Relaxed surfaces of ZnNiPd2 (Fm-3m)

Miller indices refer to the conventional cell with roughly a = 6.0 Å. A slab's termination, or an adsorbate's site, needn't be the most stable one. Unless it was free, the lattice is the bulk crystal's, which may come from another functional.

A (110) slab (10 Ni, 20 Pd and 10 Zn atoms), relaxed in r2SCAN:
40
Lattice="7.3293 0 0 2.4431 6.9342 0 0 0 22.7431" pbc="T T F"
Zn 3.665 0 7.089
Zn 1.222 3.467 7.089
Pd 1.216 0.867 7.186
Ni 6.108 1.734 7.164
Pd 3.671 2.6 7.186
Pd 6.102 4.334 7.186
Ni 3.665 5.201 7.164
Pd 8.557 6.068 7.186
Pd 4.885 0.862 9.247
Ni 2.443 1.734 9.228
Pd 7.331 2.605 9.247
Pd 2.441 4.329 9.247
Ni 7.329 5.201 9.228
Pd 4.888 6.072 9.247
Zn 0 0 9.266
Zn 4.886 3.467 9.266
Zn 3.665 0 11.372
Pd 1.233 0.874 11.372
Ni 6.108 1.734 11.372
Pd 3.654 2.593 11.372
Zn 1.222 3.467 11.372
Pd 6.119 4.341 11.372
Ni 3.665 5.201 11.372
Pd 8.54 6.06 11.372
Zn 0 0 13.478
Pd 4.885 0.862 13.496
Ni 2.443 1.734 13.515
Pd 7.331 2.605 13.496
Zn 4.886 3.467 13.478
Pd 2.441 4.329 13.496
Ni 7.329 5.201 13.515
Pd 4.888 6.072 13.496
Pd 1.216 0.867 15.557
Ni 6.108 1.734 15.579
Pd 3.671 2.6 15.557
Pd 6.102 4.334 15.557
Ni 3.665 5.201 15.579
Pd 8.557 6.068 15.557
Zn 3.665 0 15.655
Zn 1.222 3.467 15.655

A (331) slab (16 Ni, 32 Pd and 16 Zn atoms), relaxed in r2SCAN:
64
Lattice="4.2316 0 0 0 18.481 0 0 0 25.2799" pbc="T T F"
Zn 0 18.451 7.324
Pd 0 7.714 7.643
Pd 2.116 16.967 7.588
Ni 2.116 6.291 7.918
Ni 0 15.576 7.902
Pd 2.116 14.102 8.239
Pd 0 4.868 8.251
Zn 2.116 3.38 8.444
Zn 0 12.626 8.492
Pd 0 1.983 8.904
Pd 2.116 11.213 8.906
Ni 2.116 0.581 8.988
Ni 0 9.797 9.126
Pd 2.116 8.359 9.451
Pd 0 17.536 9.623
Zn 0 6.842 9.941
Zn 2.116 16.04 9.927
Pd 2.116 5.328 10.243
Pd 0 14.579 10.244
Ni 0 3.902 10.58
Ni 2.116 13.114 10.568
Pd 2.116 2.439 10.9
Pd 0 11.667 10.956
Zn 0 1 11.316
Zn 2.116 10.208 11.267
Pd 0 8.801 11.604
Pd 2.116 18.034 11.555
Ni 2.116 7.332 11.875
Ni 0 16.545 11.978
Pd 0 5.864 12.304
Pd 2.116 15.071 12.298
Zn 2.116 4.396 12.634
Zn 0 13.637 12.646
Pd 0 2.962 12.982
Pd 2.116 12.169 12.976
Ni 2.116 1.488 13.302
Ni 0 10.7 13.404
Pd 0 -0.002 13.725
Pd 2.116 9.231 13.676
Zn 0 7.825 14.013
Zn 2.116 17.033 13.964
Pd 2.116 6.366 14.324
Pd 0 15.594 14.38
Ni 0 4.919 14.712
Ni 2.116 14.131 14.7
Pd 2.116 3.454 15.036
Pd 0 12.704 15.037
Zn 2.116 11.19 15.338
Zn 0 1.993 15.353
Pd 2.116 0.497 15.658
Pd 0 9.674 15.828
Ni 2.116 8.236 16.154
Ni 0 17.451 16.293
Pd 0 6.82 16.374
Pd 2.116 16.049 16.376
Zn 2.116 5.407 16.787
Zn 0 14.652 16.836
Pd 0 3.93 17.041
Pd 2.116 13.164 17.029
Ni 2.116 2.457 17.378
Ni 0 11.741 17.362
Pd 2.116 10.319 17.637
Pd 0 1.065 17.692
Zn 2.116 18.063 17.957

A (111) slab (4 Ni, 8 Pd and 4 Zn atoms, net moment 0.9 μB), relaxed in r2SCAN with the first 6 atoms held:
16
Lattice="4.2316 0 0 -2.1158 3.6646 0 0 0 27.2843" pbc="T T F"
Pd 0 0 11.471
Ni 2.116 1.222 12.341
Pd 0 2.443 13.21
Zn 0 0 14.074
Pd 2.116 1.222 14.938
Ni 0 2.443 15.808
Zn 2.116 1.222 7.322
Pd 0 2.443 8.109
Ni 0 0 8.714
Pd 2.116 1.222 9.803
Zn 0 2.443 10.647
Pd 0 0 16.646
Zn 2.116 1.222 17.492
Pd 0 2.443 18.477
Ni 0 0 19.248
Pd 2.116 1.222 19.97

A (211) slab (18 Ni, 36 Pd and 18 Zn atoms), relaxed in r2SCAN:
72
Lattice="4.2316 0 0 0 20.8025 0 0 0 24.0524" pbc="T T F"
Zn 0 3.589 7.208
Ni 0 8.766 7.227
Zn 0 13.991 7.208
Ni 0 19.167 7.227
Pd 0 0.986 7.252
Pd 0 6.167 7.287
Pd 0 11.387 7.252
Pd 0 16.568 7.287
Ni 2.116 5.165 8.236
Zn 2.116 10.379 8.237
Ni 2.116 15.567 8.236
Zn 2.116 20.78 8.237
Pd 2.116 2.624 8.33
Pd 2.116 7.811 8.279
Pd 2.116 13.025 8.33
Pd 2.116 18.212 8.279
Ni 0 1.785 9.577
Pd 0 4.389 9.613
Zn 0 7.009 9.621
Pd 0 9.597 9.599
Ni 0 12.186 9.577
Pd 0 14.79 9.613
Zn 0 17.41 9.621
Pd 0 19.998 9.599
Pd 2.116 0.856 10.783
Zn 2.116 3.457 10.799
Pd 2.116 6.057 10.775
Ni 2.116 8.657 10.777
Pd 2.116 11.257 10.783
Zn 2.116 13.859 10.799
Pd 2.116 16.458 10.775
Ni 2.116 19.058 10.777
Zn 0 0 12.026
Pd 0 2.593 12.011
Ni 0 5.201 12.026
Pd 0 7.808 12.041
Zn 0 10.401 12.026
Pd 0 12.995 12.011
Ni 0 15.602 12.026
Pd 0 18.209 12.041
Ni 2.116 1.744 13.275
Pd 2.116 4.344 13.278
Zn 2.116 6.944 13.254
Pd 2.116 9.545 13.269
Ni 2.116 12.146 13.275
Pd 2.116 14.745 13.278
Zn 2.116 17.345 13.254
Pd 2.116 19.946 13.269
Zn 0 3.392 14.431
Pd 0 6.012 14.439
Zn 0 13.793 14.431
Pd 0 16.414 14.439
Pd 0 0.805 14.453
Ni 0 8.616 14.476
Pd 0 11.206 14.453
Ni 0 19.018 14.476
Pd 2.116 7.778 15.722
Pd 2.116 18.179 15.722
Zn 2.116 0.023 15.816
Pd 2.116 2.591 15.773
Ni 2.116 5.236 15.816
Zn 2.116 10.424 15.816
Pd 2.116 12.992 15.773
Ni 2.116 15.637 15.816
Ni 0 1.636 16.826
Pd 0 4.234 16.765
Zn 0 6.812 16.845
Pd 0 9.415 16.801
Ni 0 12.037 16.826
Pd 0 14.635 16.765
Zn 0 17.213 16.845
Pd 0 19.817 16.801
